Relaxed structures: Cmc21 BaMgF4(010) on I-42d CuGaSe2(101)

3 cells of BaMgF4(010) on 2 of CuGaSe2(101), with [001] along [010]; the film is strained by +0.4% and −2.9% in the plane and +1.1% along its normal. The learned potential PET-MAD placed the film on the substrate, for up to three pairs of terminations. DFT then relaxed up to 6 Å on each side of the interface, with the rest of the substrate held and the rest of the film rigid, and the same atoms of each slab alone.

The interface (18 Ba, 20 Cu, 72 F, 20 Ga, 18 Mg and 40 Se atoms), relaxed in r2SCAN+rVV10:
188
Lattice="5.5943 0 0 0 12.3769 0 0 0 60.48" pbc="T T F"
Se 4.212 5.305 7.143
Se 1.415 11.493 7.143
Se 1.314 2.914 8.154
Se 4.111 9.103 8.154
Ga 2.404 0.838 8.331
Ga 5.201 7.027 8.331
Ga 2.785 4.657 8.928
Ga 5.582 10.845 8.928
Se 4.281 0.423 9.707
Se 1.484 6.612 9.707
Cu 0.112 2.336 10.147
Cu 2.91 8.524 10.147
Se 4.198 4.105 10.844
Se 1.401 10.294 10.844
Cu 5.562 5.978 11.46
Cu 2.765 12.167 11.46
Se 1.393 1.666 12.078
Se 4.191 7.855 12.078
Ga 2.797 3.527 12.719
Ga 0 9.715 12.719
Se 1.377 5.39 13.343
Se 4.174 11.579 13.343
Ga 0 1.065 13.967
Ga 2.797 7.253 13.967
Se 4.196 2.938 14.61
Se 1.399 9.126 14.61
Cu 0 4.791 15.215
Cu 2.797 10.98 15.215
Se 1.42 0.466 15.838
Se 4.217 6.654 15.838
Cu 2.797 2.329 16.462
Cu 0 8.518 16.462
Se 1.399 4.183 17.067
Se 4.196 10.371 17.067
Ga 2.797 6.055 17.71
Ga 0 12.244 17.71
Se 4.174 1.73 18.333
Se 1.377 7.919 18.333
Ga 0 3.593 18.957
Ga 2.797 9.782 18.957
Se 4.196 5.466 19.6
Se 1.399 11.655 19.6
Cu 2.797 1.131 20.205
Cu 0 7.32 20.205
Se 1.42 2.994 20.828
Se 4.217 9.183 20.828
Cu 2.797 4.858 21.452
Cu 0 11.046 21.452
Se 4.196 0.523 22.057
Se 1.399 6.711 22.057
Ga 0 2.396 22.7
Ga 2.797 8.584 22.7
Se 4.174 4.259 23.324
Se 1.377 10.447 23.324
Ga 0 6.122 23.947
Ga 2.797 12.31 23.947
Se 1.399 1.806 24.591
Se 4.196 7.995 24.591
Cu 2.797 3.66 25.195
Cu 0 9.848 25.195
Se 1.42 5.523 25.819
Se 4.217 11.711 25.819
Cu 0.011 1.175 26.432
Cu 2.791 7.388 26.449
Se 4.247 3.062 26.977
Se 1.383 9.231 27.073
Ga 0.014 4.927 27.697
Ga 2.821 11.062 27.705
Se 1.45 0.612 28.245
Se 4.208 6.824 28.305
Ga 2.915 2.461 28.898
Ga 0.091 8.638 29.056
Se 1.549 4.4 29.521
Se 4.241 10.558 29.639
Cu 5.316 0.376 29.761
Cu 2.52 6.62 29.885
Cu 0.021 3.003 30.39
Se 3.863 1.753 30.944
Cu 2.684 9.499 30.959
Se 1.049 7.914 31.099
F 2.785 5.529 33.238
F 2.793 9.828 33.197
F 2.772 1.361 33.453
F 0.005 5.534 33.639
F 0.011 1.439 33.7
F 5.592 9.754 33.659
Ba 4.209 7.619 33.902
Ba 4.171 3.498 34.111
Ba 4.226 11.786 34.294
Mg 1.554 5.583 34.738
Mg 1.553 9.69 34.747
Mg 1.52 1.45 34.847
F 1.56 7.649 34.752
F 1.528 3.519 34.952
F 1.536 11.737 35.023
F 3.241 5.621 35.793
F 3.249 9.62 35.777
F 3.173 1.481 35.924
F 0.419 1.439 36.43
F 0.479 5.63 36.392
F 0.473 9.644 36.398
F 4.345 11.737 37.234
F 4.366 3.537 37.268
F 4.347 7.632 37.332
Mg 4.353 1.47 37.419
Mg 4.363 5.598 37.373
Mg 4.36 9.656 37.378
Ba 1.417 3.521 38.194
Ba 1.411 7.631 38.221
Ba 1.408 11.753 38.203
F 2.888 1.446 38.602
F 2.888 5.572 38.602
F 2.888 9.697 38.602
F 5.519 1.449 38.951
F 5.519 5.574 38.951
F 5.519 9.7 38.951
F 2.721 3.508 40.498
F 2.721 7.634 40.498
F 2.721 11.759 40.498
F 0.089 3.508 40.848
F 0.089 7.633 40.848
F 0.089 11.759 40.848
Ba 4.2 1.446 41.225
Ba 4.2 5.571 41.225
Ba 4.2 9.697 41.225
Mg 1.564 3.509 42.059
Mg 1.564 7.634 42.059
Mg 1.564 11.76 42.059
F 1.566 1.446 42.164
F 1.566 5.571 42.164
F 1.566 9.697 42.164
F 3.277 3.511 43.005
F 3.277 7.637 43.005
F 3.277 11.762 43.005
F 0.48 3.51 43.646
F 0.48 7.635 43.646
F 0.48 11.761 43.646
F 4.363 1.448 44.486
F 4.363 5.573 44.486
F 4.363 9.699 44.486
Mg 4.362 3.511 44.592
Mg 4.362 7.637 44.592
Mg 4.362 11.762 44.592
Ba 1.403 1.448 45.424
Ba 1.403 5.574 45.424
Ba 1.403 9.699 45.424
F 2.888 3.509 45.804
F 2.888 7.634 45.804
F 2.888 11.76 45.804
F 5.519 3.511 46.153
F 5.519 7.637 46.153
F 5.519 11.763 46.153
F 2.721 1.445 47.7
F 2.721 5.571 47.7
F 2.721 9.696 47.7
F 0.089 1.445 48.05
F 0.089 5.571 48.05
F 0.089 9.696 48.05
Ba 4.2 3.509 48.427
Ba 4.2 7.634 48.427
Ba 4.2 11.76 48.427
Mg 1.559 1.444 49.26
Mg 1.559 5.57 49.26
Mg 1.559 9.695 49.26
F 1.555 3.507 49.383
F 1.555 7.633 49.383
F 1.555 11.759 49.383
F 3.243 1.446 50.257
F 3.243 5.571 50.257
F 3.243 9.697 50.257
F 0.409 1.444 50.803
F 0.409 5.57 50.803
F 0.409 9.695 50.803
F 4.33 3.508 51.743
F 4.33 7.634 51.743
F 4.33 11.759 51.743
Mg 4.334 1.446 51.892
Mg 4.334 5.572 51.892
Mg 4.334 9.698 51.892
Ba 1.394 3.509 52.482
Ba 1.394 7.634 52.482
Ba 1.394 11.76 52.482
F 2.795 1.446 53.002
F 2.795 5.572 53.002
F 2.795 9.697 53.002
F 0.01 1.448 53.343
F 0.01 5.573 53.343
F 0.01 9.699 53.343

The strained slab of Cmc21 BaMgF4(010) alone (18 Ba, 72 F and 18 Mg atoms), relaxed in r2SCAN+rVV10:
108
Lattice="5.5943 0 0 0 12.3769 0 0 0 33.6" pbc="T T F"
F 2.819 1.448 6.791
F 2.819 5.574 6.791
F 2.82 9.7 6.791
F 0.009 1.449 7.122
F 0.009 5.574 7.123
F 0.009 9.7 7.123
Ba 4.202 3.511 7.642
Ba 4.203 7.637 7.644
Ba 4.203 11.763 7.644
Mg 1.547 1.449 8.231
Mg 1.547 5.574 8.232
Mg 1.547 9.7 8.231
F 1.536 3.511 8.394
F 1.537 7.637 8.395
F 1.535 11.763 8.394
F 3.204 1.448 9.332
F 3.204 5.573 9.332
F 3.204 9.7 9.332
F 0.449 1.448 9.867
F 0.45 5.574 9.868
F 0.449 9.699 9.867
F 4.359 3.511 10.742
F 4.358 7.636 10.741
F 4.359 11.762 10.742
Mg 4.364 1.448 10.868
Mg 4.364 5.573 10.868
Mg 4.364 9.699 10.868
Ba 1.419 3.51 11.673
Ba 1.418 7.636 11.673
Ba 1.418 11.762 11.674
F 2.893 1.447 12.077
F 2.893 5.572 12.077
F 2.893 9.698 12.077
F 5.524 1.449 12.426
F 5.524 5.575 12.426
F 5.524 9.701 12.426
F 2.726 3.509 13.973
F 2.726 7.634 13.973
F 2.726 11.76 13.973
F 0.095 3.508 14.323
F 0.095 7.634 14.323
F 0.095 11.76 14.323
Ba 4.205 1.446 14.701
Ba 4.205 5.572 14.701
Ba 4.205 9.698 14.701
Mg 1.569 3.509 15.534
Mg 1.569 7.635 15.534
Mg 1.569 11.761 15.534
F 1.571 1.446 15.639
F 1.571 5.572 15.639
F 1.571 9.698 15.639
F 3.282 3.512 16.48
F 3.282 7.637 16.48
F 3.282 11.763 16.48
F 0.485 3.51 17.121
F 0.485 7.636 17.121
F 0.485 11.762 17.121
F 4.368 1.448 17.961
F 4.368 5.574 17.961
F 4.368 9.7 17.961
Mg 4.367 3.512 18.067
Mg 4.367 7.637 18.067
Mg 4.367 11.763 18.067
Ba 1.408 1.449 18.899
Ba 1.408 5.574 18.899
Ba 1.408 9.7 18.899
F 2.893 3.51 19.279
F 2.893 7.635 19.279
F 2.893 11.761 19.279
F 5.524 3.512 19.628
F 5.524 7.638 19.628
F 5.524 11.763 19.628
F 2.726 1.446 21.175
F 2.726 5.571 21.175
F 2.726 9.697 21.175
F 0.095 1.446 21.525
F 0.095 5.571 21.525
F 0.095 9.697 21.525
Ba 4.205 3.509 21.903
Ba 4.205 7.635 21.903
Ba 4.205 11.761 21.903
Mg 1.564 1.445 22.735
Mg 1.564 5.57 22.735
Mg 1.564 9.696 22.735
F 1.56 3.508 22.858
F 1.56 7.634 22.858
F 1.56 11.759 22.858
F 3.248 1.446 23.732
F 3.248 5.572 23.732
F 3.248 9.697 23.732
F 0.414 1.445 24.278
F 0.414 5.57 24.278
F 0.414 9.696 24.278
F 4.335 3.509 25.218
F 4.335 7.634 25.218
F 4.335 11.76 25.218
Mg 4.339 1.447 25.368
Mg 4.339 5.573 25.368
Mg 4.339 9.698 25.368
Ba 1.399 3.509 25.957
Ba 1.399 7.635 25.957
Ba 1.399 11.761 25.957
F 2.8 1.447 26.477
F 2.8 5.572 26.477
F 2.8 9.698 26.477
F 0.015 1.448 26.818
F 0.015 5.574 26.818
F 0.015 9.7 26.818

The interface (18 Ba, 20 Cu, 72 F, 20 Ga, 18 Mg and 40 Se atoms), relaxed in r2SCAN+rVV10:
188
Lattice="5.5943 0 0 0 12.3769 0 0 0 60.48" pbc="T T F"
Se 3.815 1.667 7.065
Se 1.018 7.855 7.065
Cu 5.514 0.382 7.755
Cu 2.717 6.571 7.755
Cu 5.272 2.949 8.35
Cu 2.475 9.137 8.35
Se 4.3 5.226 8.648
Se 1.503 11.415 8.648
Ga 2.882 1.01 9.156
Ga 0.085 7.199 9.156
Se 1.42 2.841 9.901
Se 4.217 9.029 9.901
Ga 2.802 4.752 10.498
Ga 0.004 10.941 10.498
Se 4.192 0.419 11.136
Se 1.395 6.607 11.136
Cu 5.589 2.265 11.74
Cu 2.792 8.454 11.74
Se 4.217 4.126 12.363
Se 1.42 10.314 12.363
Cu 0 5.989 12.987
Cu 2.797 12.177 12.987
Se 1.399 1.654 13.592
Se 4.196 7.842 13.592
Ga 2.797 3.527 14.235
Ga 0 9.715 14.235
Se 1.377 5.39 14.858
Se 4.174 11.579 14.858
Ga 0 1.065 15.482
Ga 2.797 7.253 15.482
Se 4.196 2.938 16.125
Se 1.399 9.126 16.125
Cu 0 4.791 16.73
Cu 2.797 10.98 16.73
Se 1.42 0.466 17.354
Se 4.217 6.654 17.354
Cu 2.797 2.329 17.977
Cu 0 8.518 17.977
Se 1.399 4.183 18.582
Se 4.196 10.371 18.582
Ga 2.797 6.055 19.225
Ga 0 12.244 19.225
Se 4.174 1.73 19.849
Se 1.377 7.919 19.849
Ga 0 3.593 20.472
Ga 2.797 9.782 20.472
Se 4.196 5.466 21.116
Se 1.399 11.655 21.116
Cu 2.797 1.131 21.72
Cu 0 7.32 21.72
Se 1.42 2.994 22.344
Se 4.217 9.183 22.344
Cu 2.797 4.858 22.968
Cu 0 11.046 22.968
Se 4.196 0.523 23.572
Se 1.399 6.711 23.572
Ga 0 2.396 24.215
Ga 2.797 8.584 24.215
Se 4.174 4.259 24.839
Se 1.377 10.447 24.839
Ga 0 6.122 25.463
Ga 2.797 12.31 25.463
Se 1.394 1.794 26.12
Se 4.212 7.997 26.104
Cu 2.8 3.65 26.731
Cu 5.586 9.875 26.74
Se 1.423 5.539 27.312
Se 4.206 11.746 27.351
Cu 2.915 7.305 28.012
Cu 0.12 1.136 28.075
Se 4.285 3.047 28.512
Se 1.53 9.229 28.461
Ga 0.006 5.025 29.212
Ga 2.786 11.199 29.261
Ga 5.252 8.793 29.813
Ga 2.413 2.66 29.91
Se 4.119 6.746 30.005
Se 1.333 0.573 30.069
Se 1.401 4.426 31.014
Se 4.324 10.568 30.961
F 2.648 7.485 33.322
F 2.689 3.175 33.368
F 2.673 11.635 33.42
F 5.465 7.457 33.661
F 5.458 3.275 33.753
F 5.471 11.573 33.756
Ba 4.035 5.376 33.997
Ba 4.049 9.505 34.236
Ba 4.099 1.23 34.372
Mg 1.421 3.312 34.833
Mg 1.405 7.429 34.794
F 1.407 5.369 34.854
Mg 1.412 11.565 34.854
F 1.398 9.496 34.99
F 1.41 1.254 35.087
F 3.092 3.394 35.9
F 3.084 7.388 35.877
F 3.056 11.53 35.954
F 0.325 7.416 36.441
F 0.339 3.345 36.478
F 0.302 11.556 36.472
F 4.215 1.264 37.302
F 4.222 9.482 37.332
F 4.231 5.386 37.394
Mg 4.228 7.418 37.441
Mg 4.232 3.355 37.454
Mg 4.227 11.548 37.472
Ba 1.281 1.258 38.26
Ba 1.287 5.381 38.27
Ba 1.284 9.495 38.258
F 2.759 3.314 38.666
F 2.759 7.44 38.666
F 2.759 11.566 38.666
F 5.39 3.317 39.015
F 5.39 7.442 39.015
F 5.39 11.568 39.015
F 2.591 1.25 40.561
F 2.591 5.376 40.561
F 2.591 9.502 40.561
F 5.554 1.25 40.912
F 5.554 5.376 40.912
F 5.554 9.502 40.912
Ba 4.071 3.314 41.289
Ba 4.071 7.439 41.289
Ba 4.071 11.565 41.289
Mg 1.434 1.251 42.123
Mg 1.434 5.377 42.123
Mg 1.434 9.502 42.123
F 1.436 3.314 42.228
F 1.436 7.44 42.228
F 1.436 11.565 42.228
F 3.147 1.254 43.068
F 3.147 5.379 43.068
F 3.147 9.505 43.068
F 0.35 1.252 43.71
F 0.35 5.378 43.71
F 0.35 9.503 43.71
F 4.234 3.316 44.55
F 4.234 7.441 44.55
F 4.234 11.567 44.55
Mg 4.232 1.254 44.655
Mg 4.232 5.379 44.655
Mg 4.232 9.505 44.655
Ba 1.274 3.316 45.488
Ba 1.274 7.442 45.488
Ba 1.274 11.568 45.488
F 2.759 1.251 45.868
F 2.759 5.377 45.868
F 2.759 9.503 45.868
F 5.39 1.254 46.217
F 5.39 5.38 46.217
F 5.39 9.505 46.217
F 2.591 3.313 47.763
F 2.591 7.439 47.763
F 2.591 11.565 47.763
F 5.554 3.313 48.114
F 5.554 7.439 48.114
F 5.554 11.564 48.114
Ba 4.071 1.251 48.491
Ba 4.071 5.377 48.491
Ba 4.071 9.502 48.491
Mg 1.43 3.312 49.324
Mg 1.43 7.438 49.324
Mg 1.43 11.563 49.324
F 1.426 1.25 49.447
F 1.426 5.375 49.447
F 1.426 9.501 49.447
F 3.114 3.314 50.32
F 3.114 7.439 50.32
F 3.114 11.565 50.32
F 0.279 3.312 50.866
F 0.279 7.438 50.866
F 0.279 11.563 50.866
F 4.2 1.251 51.807
F 4.2 5.376 51.807
F 4.2 9.502 51.807
Mg 4.204 3.314 51.956
Mg 4.204 7.44 51.956
Mg 4.204 11.566 51.956
Ba 1.264 1.251 52.545
Ba 1.264 5.377 52.545
Ba 1.264 9.503 52.545
F 2.665 3.314 53.066
F 2.665 7.44 53.066
F 2.665 11.565 53.066
F 5.475 3.316 53.406
F 5.475 7.441 53.406
F 5.475 11.567 53.406
